Relaxed surfaces of Ti3C2Hg2 (R-3m)

Miller indices refer to the conventional cell with roughly a = 3.1 Å, c = 36.1 Å. A slab's termination, or an adsorbate's site, needn't be the most stable one. Unless it was free, the lattice is the bulk crystal's, which may come from another functional.

A (0001) slab with O added as an adsorbate (C6Hg6OTi9), relaxed in r2SCAN with the first 12 atoms held:
22
Lattice="0 5.4215 0 -4.6952 2.7108 0 0 0 23.9968" pbc="T T F"
Hg 0 0 6.089
Hg -1.565 2.711 6.089
Hg -3.13 5.422 6.089
Ti -3.13 1.807 8.443
Ti 0 1.807 8.443
Ti -1.565 4.518 8.443
C -1.565 0.904 9.444
C -3.13 3.614 9.444
C 0 3.614 9.444
Ti 0 0 10.748
Ti -1.565 2.711 10.748
Ti -3.13 5.422 10.748
C 0 1.807 12.036
C -1.565 4.518 12.036
C -3.13 1.807 12.06
Ti -1.545 0.892 13.054
Ti -3.13 3.637 13.054
Ti -0.02 3.603 13.054
Hg -0.014 0.008 15.356
Hg -1.551 2.719 15.356
Hg -3.13 5.406 15.356
O -3.13 1.807 16.637

A (0001) slab with O added as an adsorbate (C6Hg6OTi9), relaxed in r2SCAN with the first 12 atoms held:
22
Lattice="0 5.4215 0 -4.6952 2.7108 0 0 0 23.9968" pbc="T T F"
Hg 0 0 6.089
Hg -1.565 2.711 6.089
Hg -3.13 5.422 6.089
Ti -3.13 1.807 8.443
Ti 0 1.807 8.443
Ti -1.565 4.518 8.443
C -1.565 0.904 9.444
C -3.13 3.614 9.444
C 0 3.614 9.444
Ti 0 0 10.748
Ti -1.565 2.711 10.748
Ti -3.13 5.422 10.748
C -3.127 1.805 12.049
C -0.003 1.805 12.049
C -1.565 4.521 12.049
Ti -1.565 0.904 13.024
Ti -3.13 3.614 13.07
Ti 0 3.614 13.07
Hg -4.658 2.689 15.361
Hg -1.565 2.754 15.361
Hg -3.167 5.4 15.361
O -1.565 0.904 16.609
